Relaxed structures: amorphous SiO2/HfO2 with an oxide layer of 50% Ac and 50% Tm

Each slab has the added oxide between SiO2 below and HfO2 above. Learned potentials melted, quenched and relaxed it. DFT then relaxed only its middle, for up to 12 steps.

A slab (Ac4Hf24O108Si24Tm4), relaxed in r2SCAN:
164
Lattice="10.5 0 0 0 10.5 0 0 0 29" pbc="T T F"
O 8.038 7.598 5.006
O 9.515 9.741 5.029
O 1.297 8.131 5.092
O 1.614 5.299 5.209
O 1.598 0.231 5.256
O 8.597 4.931 5.392
O 2.584 2.646 5.506
O 6.602 9.758 5.485
Si 8.099 9.102 5.636
Si 0.568 9.525 5.589
Si 1.216 6.733 5.932
O 4.185 0.449 5.967
O 0.085 3.268 6.004
Si 1.607 3.85 6.014
Si 8.619 6.443 5.97
Si 2.69 1.112 6.089
O 10.165 6.702 6.372
Si 9.147 3.828 6.467
O 7.977 2.748 6.633
Si 5.559 10.349 6.625
O 8.351 9.051 7.248
O 0.426 9.484 7.215
O 7.773 6.522 7.343
O 2.138 6.81 7.267
O 6.371 1.012 7.372
O 2.039 4.202 7.532
O 2.243 1.185 7.658
O 9.152 0.88 7.833
Si 7.746 1.691 7.829
O 5.19 9.317 7.857
O 9.245 4.48 7.976
Si 9.56 9.828 8.003
Si 2.451 5.575 8.28
Si 8.066 5.465 8.523
O 4.051 5.562 8.525
O 6.657 4.666 8.602
O 4.858 3.084 9.099
Si 2.204 0.774 9.229
Si 5.178 4.669 9.217
Si 4.556 9.664 9.264
O 2.953 9.801 9.257
O 7.358 2.105 9.357
O 9.712 9.173 9.493
O 1.689 5.662 9.703
O 5.326 0.466 9.835
O 0.678 0.652 9.832
Si 5.8 2.007 9.881
O 8.511 5.938 10.031
O 2.982 1.689 10.236
O 4.999 8.449 10.236
O 5.165 5.262 10.736
Si 10.392 10.032 10.7
Si 1.612 5.303 11.297
O 5.686 2.464 11.424
Si 8.891 5.768 11.649
O 9.082 10.432 11.583
O 1.969 3.84 11.764
O 0.096 5.734 11.803
Si 5.091 8.803 11.786
O 0.982 9.397 11.771
O 2.903 6.174 11.982
Tm 3.38 2.388 12.107
Si 4.508 5.874 12.069
O 8.114 4.416 12.228
O 6.457 9.56 12.23
O 3.776 9.588 12.279
O 5.149 7.341 12.515
O 8.52 7.017 12.604
Si 7.881 10.287 12.65
Si 2.212 9.823 12.823
Hf 6.739 3.155 13.054
O 2.279 0.894 13.19
O 7.572 1.28 13.207
O 5.153 4.931 13.227
O 4.831 2.405 13.875
O 8.338 9.451 13.972
O 2.024 8.968 14.161
Ac 10.341 7.784 14.384
Ac 6.637 7.541 14.601
O 7.305 3.317 15.017
O 2.444 4.228 15.148
Tm 4.539 4.17 15.205
Ac 3.797 0.644 15.411
O 8.492 6.449 15.413
Ac 7.973 0.686 15.766
O 5.847 9.717 16.027
O 0.064 3.206 16.139
O 5.51 5.93 16.102
O 10.015 9.632 16.113
Si 1.27 4.334 16.191
Tm 8.607 4.561 16.163
O 0.551 5.81 16.265
O 4.565 2.594 16.53
O 3.94 0.272 17.788
O 9.303 1.118 17.816
O 1.774 4.117 17.799
O 7.115 4.451 17.89
O 1.379 0.874 17.987
Hf 5.763 6.205 18.049
O 9.544 7.766 17.994
O 6.911 7.939 17.953
O 1.533 8.048 18.011
Hf 0.113 9.648 17.968
O 6.688 0.864 18.079
O 9.696 4.498 18.155
Hf 0.176 2.555 18.287
Tm 5.545 2.795 18.325
Hf 0.298 6.312 18.348
Hf 5.512 9.557 18.268
O 4.374 7.668 18.354
O 4.464 4.823 18.719
Hf 2.852 0.751 19.472
O 9.274 9.722 19.547
Hf 8.09 0.94 19.565
Hf 2.835 4.169 19.593
Hf 8.254 4.443 19.643
Hf 8.195 7.918 19.554
Hf 2.824 8.082 19.575
O 3.939 2.461 19.655
O 9.322 2.631 19.809
O 1.812 6.108 19.867
O 9.416 6.201 19.929
O 4.095 9.65 19.918
O 1.445 2.641 19.976
O 6.813 6.141 19.965
O 6.785 9.605 20.002
O 1.516 9.653 20.015
O 6.854 2.705 20.073
O 2.694 0.887 21.682
O 7.945 0.886 21.686
O 2.692 4.386 21.684
O 7.944 4.386 21.688
O 2.695 7.886 21.68
O 7.946 7.885 21.686
O 0.166 0.886 21.874
O 5.416 0.886 21.878
O 0.164 4.387 21.878
O 5.414 4.384 21.878
O 0.165 7.887 21.877
O 5.418 7.885 21.877
Hf 1.28 2.638 22.165
Hf 6.532 2.636 22.17
Hf 1.28 6.138 22.164
Hf 6.531 6.134 22.168
Hf 1.281 9.636 22.163
Hf 6.532 9.636 22.168
Hf 3.944 0.884 23.268
Hf 9.197 0.885 23.269
Hf 3.943 4.384 23.268
Hf 9.194 4.386 23.272
Hf 3.945 7.885 23.265
Hf 9.195 7.886 23.27
O 2.649 2.638 23.64
O 7.901 2.638 23.645
O 2.648 6.141 23.639
O 7.899 6.137 23.644
O 2.65 9.639 23.637
O 7.9 9.639 23.643
O 5.091 2.635 23.695
O 10.342 2.634 23.692
O 5.089 6.134 23.69
O 10.342 6.136 23.693
O 5.091 9.634 23.691
O 10.343 9.636 23.691

A slab (Ac4Hf24O108Si24Tm4), relaxed in r2SCAN:
164
Lattice="10.5 0 0 0 10.5 0 0 0 30" pbc="T T F"
O 3.55 8.438 5.496
O 6.117 7.909 5.558
O 8.722 7.001 5.729
O 0.806 8.001 5.691
O 2.307 5.9 5.937
Si 2.321 7.546 6.118
O 5.354 0.035 6.155
O 6.654 5.325 6.198
Si 4.986 8.916 6.183
Si 7.18 6.887 6.288
O 6.625 2.439 6.56
Si 10.06 7.42 6.595
O 7.717 10.283 7.024
Si 6.469 0.862 7.08
O 0.992 3.598 7.131
Si 6.401 3.985 7.141
Si 1.484 5.181 7.186
O 0.138 6.085 7.355
O 9.618 8.591 7.646
O 4.889 4.062 7.71
O 2.421 7.739 7.733
O 7.299 7.582 7.774
O 4.834 8.659 7.789
Si 8.091 9.01 8.011
O 7.447 4.266 8.34
O 2.571 5.163 8.412
Si 1.266 2.675 8.466
O 0.709 1.144 8.579
Si 3.432 8.661 8.583
O 2.777 10.134 8.576
O 6.251 1.048 8.705
O 2.889 2.609 8.657
Si 3.678 4.028 8.777
O 8.068 9.743 9.438
Si 1.773 0.367 9.641
Si 7.51 0.753 9.744
O 0.469 3.346 9.722
O 8.651 1.897 9.765
Si 7.317 4.573 9.966
O 3.678 7.932 9.973
O 6.67 6.047 10.252
O 3.877 3.918 10.397
O 8.836 4.487 10.523
O 2.631 1.33 10.638
Si 9.606 3.018 10.569
O 1.086 9.835 10.709
O 6.458 3.536 10.863
O 6.937 0.545 11.246
Si 3.336 2.593 11.371
O 6.847 8.404 11.44
Si 3.853 8.185 11.534
Si 6.475 6.834 11.657
O 4.603 9.614 11.75
Si 6.24 9.788 12.003
O 4.722 2.051 12.126
O 9.781 2.626 12.088
O 4.801 6.96 12.073
O 2.396 8.081 12.222
Si 1.433 9.485 12.3
O 2.421 3.31 12.433
Si 5.874 3.269 12.407
Tm 3.036 5.211 12.935
O 7.274 6.262 12.885
O 2.261 0.075 13.071
O 5.041 4.454 13.097
O 0.045 9.124 13.081
O 7.074 2.818 13.351
O 6.352 10.147 13.543
Ac 8.645 1.085 13.689
Ac 9.279 4.944 13.755
O 1.181 5.289 13.903
Tm 4.176 0.195 13.95
Si 10.28 8.747 14.7
O 3.935 8.83 14.891
Ac 5.7 6.819 14.998
O 0.007 7.194 14.967
O 8.78 9.262 15.043
O 9.698 2.979 15.101
O 3.492 5.694 15.056
O 7.992 5.866 15.728
Hf 1.655 6.071 15.717
O 0.66 9.739 15.665
O 3.639 1.002 15.803
O 8.147 1.33 16.145
Tm 2.702 9.548 16.447
Si 9.204 2.528 16.588
Ac 4.038 3.228 16.628
O 6.057 4.6 16.835
O 1.611 4.48 16.889
Tm 9.207 10.167 16.978
Si 7.575 5.097 17.095
O 1.733 7.634 17.072
O 5.608 7.511 17.152
O 8.708 3.908 17.34
O 10.353 1.584 17.386
O 7.677 6.144 18.459
O 5.059 2.209 18.578
O 7.777 9.531 18.605
O 7.926 1.887 18.7
O 2.486 2.556 18.679
O 10.475 9.572 18.683
O 2.46 9.795 18.688
Hf 6.351 7.97 18.806
O 5.177 9.683 18.756
Hf 1.352 4.375 18.896
O 2.609 6.052 18.911
Hf 1.019 0.992 19.149
O 10.491 5.878 19.067
Hf 1.198 7.734 19.07
Hf 6.312 0.807 19.176
O 0.093 2.989 19.617
Hf 8.818 6.137 20.225
O 4.893 7.632 20.178
Hf 8.832 2.454 20.32
Hf 3.86 2.567 20.274
O 4.9 4.307 20.269
Hf 9.045 9.51 20.312
Hf 3.754 9.608 20.269
Hf 3.851 5.918 20.429
O 10.108 0.733 20.548
O 10.127 7.822 20.477
O 2.359 0.833 20.745
O 4.909 0.819 20.705
O 8.064 4.317 20.737
O 7.609 7.774 20.677
O 2.374 7.947 20.73
O 7.573 0.678 20.844
O 2.354 4.269 20.776
O 3.541 2.547 22.439
O 8.79 2.545 22.438
O 3.542 6.036 22.438
O 8.79 6.042 22.437
O 3.544 9.537 22.433
O 8.796 9.539 22.437
O 1.011 2.54 22.628
O 6.262 2.542 22.632
O 1.012 6.039 22.629
O 6.263 6.039 22.634
O 1.016 9.54 22.636
O 6.267 9.538 22.626
Hf 2.128 0.791 22.918
Hf 7.38 0.792 22.914
Hf 2.131 4.291 22.92
Hf 7.38 4.291 22.92
Hf 2.131 7.789 22.916
Hf 7.383 7.789 22.919
Hf 4.793 2.54 24.024
Hf 10.042 2.54 24.022
Hf 4.793 6.038 24.026
Hf 10.044 6.039 24.023
Hf 4.796 9.537 24.017
Hf 10.043 9.539 24.025
O 0.687 0.791 24.447
O 3.497 0.792 24.389
O 5.938 0.787 24.439
O 8.744 0.794 24.39
O 0.691 4.287 24.446
O 3.498 4.297 24.398
O 5.942 4.287 24.449
O 8.748 4.297 24.395
O 0.693 7.787 24.445
O 3.5 7.79 24.388
O 5.943 7.791 24.446
O 8.751 7.792 24.395

A slab (Ac4Hf24O108Si24Tm4), relaxed in r2SCAN:
164
Lattice="10.5 0 0 0 10.5 0 0 0 30" pbc="T T F"
O 10.174 3.996 5.466
O 0.719 6.55 5.534
O 10.313 9.225 5.626
O 7.575 3.194 5.768
O 2.319 4.42 5.844
O 6.128 1.006 5.944
O 9.475 1.37 5.857
O 4.923 3.544 6.118
Si 0.816 5 6.098
Si 9.132 2.937 6.174
Si 0.765 8.012 6.237
O 2.261 8.677 6.297
Si 6.217 2.586 6.445
O 4.152 6.164 6.386
Si 10.264 0.127 6.511
O 5.412 8.695 6.52
Si 3.755 4.588 6.617
O 3.888 0.28 6.697
O 1.303 0.606 6.727
Si 5.433 10.312 6.838
Si 2.505 10.096 7.099
Si 4.936 7.294 7.263
O 0.504 5.069 7.696
O 6.242 6.45 7.71
O 9.269 3.171 7.778
O 0.287 7.834 7.782
O 9.679 10.195 7.973
O 6.409 2.52 8.07
O 8.171 8.088 8.131
O 3.454 4.271 8.181
O 6.099 10.469 8.321
Si 9.619 8.668 8.531
Si 9.75 4.507 8.563
O 4.032 7.667 8.567
O 8.523 5.543 8.69
Si 7.463 6.754 8.703
O 2.544 9.824 8.692
Si 6.594 1.3 9.131
Si 3.345 8.698 9.639
O 8.146 1.351 9.678
Si 3.235 3.694 9.651
O 3.301 2.049 9.888
O 9.949 4.411 10.143
O 6.814 6.973 10.178
O 9.703 8.608 10.155
O 1.909 4.152 10.423
O 4.781 9.088 10.427
O 5.79 1.438 10.5
O 4.592 3.921 10.569
O 0.107 2.068 10.777
O 7.273 9.421 10.848
Si 4.544 2.297 10.945
O 2.479 8.166 10.852
Si 6.116 8.306 10.939
Si 9.032 1.576 11.038
Si 0.524 3.625 11.095
Si 8.793 9.16 11.419
O 9.306 0.154 11.823
O 8.389 2.608 12.086
Ac 8.098 5.115 12.179
O 5.787 7.659 12.373
O 4.354 2.097 12.523
O 0.183 4.08 12.571
O 8.636 8.165 12.65
O 5.899 4.307 13.101
Ac 3.467 8.197 13.091
Si 4.658 3.355 13.526
O 3.216 4.129 13.61
O 7.789 6.08 14.245
Tm 7.019 8.034 14.205
O 5.318 9.591 14.221
Ac 10.052 2.198 14.287
O 2.398 6.462 14.577
Si 2.393 4.848 14.81
O 1.153 0.429 14.963
O 5.078 2.914 15.017
O 5.17 6.727 15.137
O 1.055 4.053 15.241
Tm 6.434 4.83 15.229
O 8.211 3.451 15.394
O 3.025 8.949 15.595
O 7.223 9.319 16.125
Hf 5.078 10.028 16.064
Si 2.102 10.31 16.079
O 8.88 0.817 16.216
O 3.303 4.838 16.233
O 3.419 0.805 16.272
O 9.791 8.631 16.282
Hf 3.574 6.972 16.387
Si 8.704 9.768 16.671
Tm 4.051 2.806 16.917
Tm 7.701 2.408 17.101
O 4.963 8.347 17.178
O 5.792 1.162 17.261
O 6.074 4.204 17.344
O 1.657 6.936 17.339
O 1.474 9.9 17.529
Ac 0.598 4.624 17.667
Hf 0.355 8.253 17.981
O 2.284 2.963 18.179
O 8.966 9.72 18.343
O 9.23 3.226 18.374
O 4.06 6.443 18.642
O 9.678 6.622 18.634
O 4.063 10.039 18.89
O 4.673 2.946 19.09
Hf 5.255 8.242 19.134
Hf 5.575 4.911 19.168
Hf 5.473 1 19.3
O 6.657 6.804 19.348
O 7.355 1.603 19.526
O 6.485 9.697 19.831
O 1.614 8.265 19.884
O 1.75 4.819 19.991
Hf 2.797 2.974 20.107
O 7.211 4.481 20.133
Hf 8.496 6.383 20.194
Hf 8.412 10.12 20.232
O 1.724 1.262 20.255
Hf 8.675 3.033 20.255
Hf 2.73 6.487 20.306
Hf 2.632 10.069 20.309
O 4.194 1.2 20.846
O 9.494 1.216 20.82
O 9.611 4.784 20.81
O 4.218 4.89 20.76
O 4.106 8.161 20.787
O 9.151 8.285 20.754
O 2.972 3.015 22.419
O 8.222 3.018 22.424
O 2.963 6.501 22.422
O 8.213 6.502 22.424
O 2.97 10.005 22.421
O 8.222 10.005 22.422
O 0.246 3.007 22.614
O 5.497 3.011 22.616
O 0.24 6.504 22.618
O 5.489 6.51 22.623
O 0.246 10.002 22.61
O 5.492 10.006 22.617
Hf 4.381 1.26 22.905
Hf 9.633 1.254 22.904
Hf 4.376 4.758 22.909
Hf 9.623 4.754 22.91
Hf 4.376 8.257 22.909
Hf 9.628 8.253 22.906
Hf 1.713 3.006 24.002
Hf 6.964 3.01 24.006
Hf 1.708 6.502 24.006
Hf 6.96 6.507 24.009
Hf 1.712 10.002 24.002
Hf 6.962 10.007 24.004
O 0.565 1.252 24.429
O 3.004 1.258 24.37
O 5.816 1.258 24.432
O 8.255 1.259 24.371
O 0.558 4.754 24.436
O 3 4.756 24.38
O 5.809 4.758 24.438
O 8.25 4.758 24.385
O 0.561 8.255 24.434
O 3 8.255 24.377
O 5.811 8.262 24.439
O 8.252 8.255 24.375

A slab (Ac4Hf24O108Si24Tm4), relaxed in r2SCAN:
164
Lattice="10.5 0 0 0 10.5 0 0 0 30" pbc="T T F"
O 3.506 0.895 5.384
O 6.03 0.002 5.511
O 0.724 1.404 5.535
O 8.492 1.073 5.612
O 3.828 8.836 5.823
Si 4.524 10.298 6.047
Si 2.151 1.126 6.267
Si 9.848 1.529 6.392
O 7.426 4.479 6.441
O 1.508 7.546 6.385
Si 7.138 0.727 6.457
O 4.62 3.964 6.497
O 1.972 4.996 6.593
O 9.909 5.659 6.675
O 9.697 3.078 6.798
Si 2.565 8.672 6.867
O 6.497 2.115 7.028
O 1.912 10.171 6.989
Si 6.124 3.7 7.099
Si 8.919 4.444 7.146
Si 0.924 6.165 7.059
O 2.488 2.455 7.163
Si 3.104 3.962 7.164
O 7.571 10.186 7.641
O 4.598 0.019 7.685
O 9.974 0.565 7.705
O 3.237 8.404 8.342
Si 8.942 10.105 8.523
O 6.092 4.233 8.643
O 3.309 4.565 8.629
O 0.801 6.593 8.628
O 8.658 4.427 8.765
O 9.435 8.549 8.757
Si 4.135 9.627 8.97
Si 10.496 7.636 9.58
O 5.591 9.152 9.642
Si 7.362 4.232 9.68
O 8.164 10.408 9.952
O 3.168 10.27 10.089
Si 3.5 4.155 10.195
O 1.02 8.704 10.163
O 7.173 2.74 10.257
O 4.387 2.769 10.272
Si 6.686 9.978 10.531
O 2.001 3.76 10.737
O 9.686 6.841 10.72
Si 5.755 2.316 10.938
O 5.799 0.74 11.011
O 7.573 5.228 10.989
O 4.274 5.206 11.11
Si 2.12 9.455 11.051
O 10.068 4.411 11.679
Si 9.059 5.709 11.688
O 2.931 8.315 11.867
Si 1.032 3.765 12.012
O 7.045 9.3 11.988
O 1.318 10.457 12.007
O 6.018 2.95 12.47
O 8.266 1.176 12.645
O 0.664 2.35 12.727
Tm 5.348 5.318 12.905
Si 1.641 1.067 13.164
O 3.183 1.482 13.189
O 1.687 4.602 13.235
O 8.81 6.156 13.194
Si 7.553 10.262 13.19
Si 7.17 2.176 13.396
Si 2.974 7.99 13.454
O 3.455 6.409 13.653
O 6.438 0.79 14.023
O 4.194 8.867 14.077
O 1.558 8.119 14.175
O 8.272 9.419 14.332
O 7.702 3.232 14.436
O 4.22 4.213 14.424
Si 2.792 5.053 14.411
O 6.121 6.642 14.504
O 1.207 0.55 14.662
Tm 8.208 7.205 15.042
Ac 10.177 3.964 15.088
Ac 4.171 0.88 15.307
O 1.846 5.108 15.69
Hf 5.044 7.989 15.828
Tm 1.192 9.295 15.841
O 8.625 5.397 16.006
Ac 6.195 4.741 16.307
O 5.808 9.766 16.293
Ac 7.97 0.167 16.511
O 9.781 8.349 16.542
O 3.175 8.785 16.55
O 9.759 2.181 16.808
O 4.325 6.365 16.812
O 6.878 7.339 16.875
O 6.327 2.022 16.969
O 2.772 1.614 17.081
Tm 2.908 7.33 18.094
O 1.135 9.109 18.37
Hf 9.919 7.92 18.492
O 1.211 3.745 18.567
O 8.09 3.665 18.641
O 8.038 9.045 18.573
Hf 9.899 2.648 18.675
O 6.144 5.327 18.664
Hf 2.713 2.298 18.821
O 4.598 3.187 18.839
O 4.782 8.312 18.812
Hf 6.485 2.343 18.886
O 0.799 6.513 18.928
Hf 6.603 7.36 18.89
O 8.457 1.208 19.132
O 8.562 6.623 19.339
O 0.76 1.347 19.53
O 3.198 0.563 19.788
O 6.105 0.599 19.823
O 3.182 5.929 19.776
Hf 1.346 4.969 20.14
Hf 1.344 10.045 20.127
Hf 4.769 4.828 20.201
Hf 7.923 4.956 20.225
Hf 4.621 9.708 20.209
Hf 7.996 10.115 20.229
O 9.916 9.111 20.489
O 9.905 3.995 20.562
O 6.447 3.464 20.72
O 2.852 3.58 20.717
O 2.851 8.733 20.716
O 6.498 8.776 20.711
O 6.301 6.172 20.789
O 1.167 4.753 22.326
O 4.652 4.754 22.326
O 8.157 4.753 22.322
O 1.166 10.005 22.33
O 4.661 10.003 22.334
O 8.165 10.004 22.335
O 1.167 2.227 22.529
O 4.664 2.227 22.527
O 8.168 2.228 22.524
O 1.16 7.479 22.521
O 4.66 7.478 22.527
O 8.161 7.477 22.518
Hf 2.915 3.344 22.814
Hf 6.414 3.343 22.808
Hf 9.918 3.342 22.811
Hf 2.91 8.595 22.815
Hf 6.412 8.595 22.818
Hf 9.912 8.595 22.814
Hf 1.166 0.756 23.918
Hf 4.665 0.758 23.917
Hf 8.167 0.76 23.917
Hf 1.16 6.009 23.911
Hf 4.658 6.005 23.912
Hf 8.159 6.008 23.907
O 2.917 1.907 24.345
O 6.418 1.907 24.337
O 9.915 1.908 24.344
O 2.911 4.715 24.288
O 6.407 4.714 24.277
O 9.911 4.717 24.278
O 2.907 7.157 24.341
O 6.412 7.155 24.339
O 9.908 7.157 24.338
O 2.913 9.964 24.289
O 6.415 9.965 24.291
O 9.919 9.964 24.288

A slab (Ac4Hf24O108Si24Tm4), relaxed in r2SCAN:
164
Lattice="10.5 0 0 0 10.5 0 0 0 29" pbc="T T F"
O 4.682 3.587 5.003
O 3.889 1.062 5.087
O 7.399 4.626 5.115
O 5.248 6.187 5.081
O 4.439 8.883 5.177
O 2.062 2.992 5.44
O 0.279 1.008 5.52
Si 5.783 4.693 5.498
Si 3.622 2.554 5.726
O 9.86 3.636 5.691
O 9.553 6.292 5.849
O 8.658 9.953 5.776
Si 5.192 7.603 5.875
Si 4.602 10.347 5.884
Si 0.587 2.57 6.012
Si 8.778 4.847 6.016
O 6.201 0.14 6.052
O 6.732 8.081 6.152
O 0.325 8.695 6.287
Si 10.162 10.208 6.317
Si 7.301 9.563 6.555
Si 10.303 7.266 6.941
O 5.727 4.439 7.091
O 4.367 7.405 7.246
O 3.867 2.398 7.346
O 4.069 10.345 7.43
O 0.714 2.523 7.627
O 8.222 4.952 7.562
O 1.017 6.368 7.557
O 10.142 0.188 7.871
Si 6.739 4.906 8.248
O 9.318 7.638 8.185
O 7.586 9.566 8.157
Si 4.22 1.172 8.372
Si 10.347 1.604 8.639
O 3.301 5.616 8.676
Si 4.479 6.776 8.719
O 6.078 6.302 8.812
Si 1.711 5.911 8.972
Si 8.461 8.607 9.039
O 5.616 1.543 9.118
O 8.902 1.929 9.262
O 6.77 3.868 9.419
O 3.165 0.947 9.596
O 0.821 4.709 9.585
O 4.179 7.869 9.866
O 0.711 1.476 9.965
O 1.737 7.114 10.073
Si 6.007 2.698 10.236
O 8.524 8.488 10.57
Si 2.071 1.157 10.797
Si 8.879 2.083 10.912
Si 3.129 7.224 10.977
Si 0.133 4.753 11.108
O 9.609 6.063 11.058
O 7.274 2.254 11.199
O 4.95 3.208 11.266
O 9.62 3.47 11.26
O 3.776 5.898 11.475
O 1.606 10.333 11.631
O 9.172 0.764 11.83
Si 9.239 7.458 11.75
O 2.366 2.261 11.896
O 1.252 4.823 12.199
O 2.735 8.17 12.245
O 0.019 8.284 12.235
Tm 3.332 4.144 12.472
Si 1.384 9.069 12.595
O 8.056 7.316 12.788
Tm 6.802 3.282 13.234
O 6.297 5.301 13.197
O 5.49 7.804 13.304
O 6.897 0.556 13.449
Si 8.524 0.719 13.393
Si 6.711 6.798 13.592
O 3.795 0.027 13.785
O 8.707 2.298 13.819
O 5.006 2.667 14.057
Hf 3.915 8.533 14.223
O 1.559 9.285 14.182
Ac 2.061 1.615 14.424
O 9.283 10.326 14.478
O 2.689 4.2 14.591
Hf 5.433 0.758 14.871
O 10.363 6.396 15.154
O 7.256 6.816 15.155
O 3.19 6.885 15.16
O 7.419 4 15.444
O 5.135 9.287 15.588
Hf 1.693 5.698 15.777
Hf 8.727 5.447 15.908
Tm 8.616 2.056 16.027
Ac 4.873 4.156 16.078
O 0.432 1.524 16.218
O 6.599 1.49 16.249
O 3.821 1.668 16.236
Ac 10.497 8.916 16.245
O 9.9 3.93 16.476
O 2.086 4.217 17.209
Ac 6.47 8.117 17.231
O 1.484 7.03 17.304
O 8.504 9.39 17.466
Hf 0.697 2.908 17.701
O 8.569 6.307 17.674
O 5.466 5.907 17.798
Hf 4.098 1.547 18.2
O 9.026 1.492 18.187
O 5.079 10.314 18.196
O 2.053 1.432 18.419
O 4.802 3.343 18.577
O 0.249 9.291 18.973
O 10.122 3.881 19.215
Hf 8.673 10.064 19.315
O 7.432 3.959 19.426
Tm 1.927 6.978 19.353
Hf 8.845 5.586 19.527
Hf 5.452 5.06 19.569
O 3.042 8.84 19.593
O 6.913 8.993 19.605
Hf 8.703 2.527 19.834
Hf 1.651 10.457 19.758
Hf 4.956 9.53 19.968
O 3.769 6.119 20.137
O 3.74 0.778 20.207
O 7.373 1.045 20.215
O 7.058 6.293 20.208
O 0.001 6.483 20.191
O 10.455 1.069 20.264
O 1.853 4.955 21.843
O 5.352 4.955 21.843
O 8.847 4.957 21.846
O 1.863 10.205 21.839
O 5.364 10.204 21.844
O 8.858 10.207 21.84
O 1.855 2.234 22.033
O 5.357 2.233 22.04
O 8.855 2.237 22.037
O 1.857 7.484 22.037
O 5.359 7.484 22.039
O 8.858 7.484 22.038
Hf 0.105 1.122 22.319
Hf 3.606 1.12 22.323
Hf 7.107 1.12 22.326
Hf 0.105 6.371 22.326
Hf 3.606 6.371 22.324
Hf 7.106 6.369 22.327
Hf 1.853 3.706 23.426
Hf 5.353 3.708 23.428
Hf 8.853 3.707 23.43
Hf 1.859 8.958 23.425
Hf 5.361 8.957 23.429
Hf 8.86 8.957 23.427
O 0.105 2.559 23.85
O 3.601 2.562 23.849
O 0.098 5.002 23.8
O 3.602 5.005 23.8
O 7.096 5.002 23.803
O 3.608 7.814 23.849
O 0.109 10.253 23.792
O 3.611 10.256 23.8
O 7.112 10.254 23.802
O 7.104 2.56 23.854
O 0.11 7.811 23.853
O 7.11 7.81 23.854

A slab (Ac4Hf24O108Si24Tm4), relaxed in r2SCAN:
164
Lattice="10.5 0 0 0 10.5 0 0 0 29" pbc="T T F"
O 6.951 3.549 5.192
O 6.337 0.711 5.262
O 8.089 6.135 5.518
O 4.456 2.57 5.563
O 9.718 8.455 5.574
Si 6.037 2.273 5.703
O 7.079 8.586 5.744
O 1.895 8.942 5.726
O 0.237 0.528 5.869
Si 8.378 7.651 6.11
O 2.039 2.406 6.199
Si 7.242 4.876 6.164
Si 0.393 9.435 6.168
O 4.548 9.423 6.233
Si 6.135 9.835 6.183
O 3.613 6.975 6.253
O 5.799 5.492 6.558
Si 3.227 8.515 6.581
O 9.952 2.892 6.69
Si 0.662 1.818 6.775
Si 3.451 2.865 6.818
O 3.433 4.455 7.1
Si 4.321 5.8 7.124
O 6.229 2.314 7.301
O 8.01 4.345 7.509
O 8.595 7.397 7.697
O 6.647 10.227 7.681
O 0.296 9.447 7.781
Si 8.977 3.139 7.973
O 3.767 2.085 8.235
O 2.76 8.645 8.155
Si 6.831 1.205 8.302
O 0.946 1.65 8.386
O 8.358 1.677 8.404
O 4.397 6.359 8.62
Si 1.286 8.733 8.842
O 0.512 7.299 9.019
Si 9.37 7.276 9.087
O 9.871 3.535 9.366
O 5.97 1.508 9.628
Si 4.579 2.432 9.715
Si 0.799 2.507 9.718
O 8.843 5.888 9.729
O 1.987 3.558 9.845
O 4.884 4.053 9.821
O 8.979 8.513 10.023
Si 4.511 5.655 10.078
O 1.008 9.454 10.259
Si 9.504 4.78 10.649
O 3.001 5.811 10.652
O 5.445 6.517 11.037
O 0.46 1.817 11.083
O 3.981 1.937 11.142
Si 2.042 4.63 11.117
O 0.477 5.143 11.145
Si 10.121 8.978 11.107
O 9.318 10.315 11.662
O 8.748 4.158 11.859
O 10.488 7.853 12.139
Si 10.436 0.856 12.343
O 2.286 4.029 12.53
O 6.221 2.197 12.607
Si 5.592 6.998 12.646
Si 4.677 1.636 12.661
O 6.529 8.303 12.712
Tm 7.06 10.353 12.686
O 4.893 0.067 12.954
O 1.065 10.445 12.955
O 9.541 1.85 13.22
O 6.167 5.606 13.313
Tm 0.319 3.818 13.421
O 4.151 7.274 13.432
Tm 7.309 3.833 13.509
Ac 1.613 8.152 13.778
O 3.841 2.321 13.886
O 0.737 5.639 14.463
O 7.437 0.017 14.658
O 1.241 2.393 14.714
O 9.1 3.961 14.892
Si 2.786 2.197 15.146
Ac 4.54 5.516 15.338
O 10.492 9.243 15.292
O 6.301 3.787 15.416
Ac 9.533 1.046 15.635
Ac 5.367 9.46 15.553
O 8.871 7.067 15.824
O 3.058 0.767 15.891
O 5.968 7.228 15.929
Hf 9.991 5.383 16.019
O 3.094 3.44 16.189
Si 9.94 8.203 16.372
O 0.674 7.135 16.694
O 3.228 8.79 16.934
Hf 6.956 3.693 17.216
O 8.276 2.136 17.419
O 0.647 1.339 17.517
O 8.504 5.051 17.629
Tm 7.363 7.143 17.622
O 9.072 8.886 17.556
Hf 2.378 0.134 17.739
O 0.543 4.711 17.668
O 3.22 5.711 17.734
O 5.866 5.302 17.826
O 6.295 9.044 17.806
O 5.814 2.097 17.943
Hf 2.388 3.891 18.082
Hf 2.237 7.473 18.122
O 1.029 9.15 18.135
O 2.813 1.991 18.555
O 3.951 10.467 19.077
Hf 7.696 1.739 19.306
Hf 0.252 1.786 19.431
Hf 9.901 5.11 19.387
Hf 4.811 5.732 19.447
O 9.1 7.01 19.36
O 3.844 7.524 19.423
Hf 5.288 9.025 19.443
Hf 4.638 1.975 19.514
O 3.887 3.929 19.543
Hf 10.064 8.838 19.457
O 9.189 0.354 19.553
O 9.144 3.224 19.646
O 1.103 7.15 19.822
O 1.14 3.7 19.861
O 6.336 7.129 19.859
O 1.278 0.187 19.994
O 6.362 0.302 19.99
O 6.484 3.332 19.957
O 5.196 1.889 21.567
O 10.447 1.888 21.56
O 5.196 5.388 21.568
O 10.447 5.389 21.562
O 5.197 8.888 21.567
O 10.448 8.888 21.562
O 2.474 1.883 21.762
O 7.722 1.884 21.763
O 2.474 5.384 21.761
O 7.723 5.385 21.762
O 2.475 8.884 21.759
O 7.725 8.883 21.763
Hf 1.362 0.134 22.046
Hf 1.362 3.634 22.045
Hf 1.362 7.134 22.045
Hf 6.612 0.133 22.051
Hf 6.611 3.634 22.051
Hf 6.611 7.134 22.051
Hf 9.199 1.883 23.146
Hf 9.198 5.383 23.147
Hf 3.947 8.882 23.15
Hf 9.199 8.882 23.149
Hf 3.947 1.882 23.152
Hf 3.946 5.383 23.151
O 5.243 0.135 23.523
O 10.494 0.137 23.519
O 5.243 3.635 23.525
O 10.494 3.635 23.517
O 5.242 7.136 23.525
O 10.495 7.136 23.519
O 2.802 0.133 23.574
O 8.054 0.133 23.574
O 2.802 3.634 23.573
O 8.054 3.634 23.573
O 2.801 7.133 23.572
O 8.053 7.133 23.576
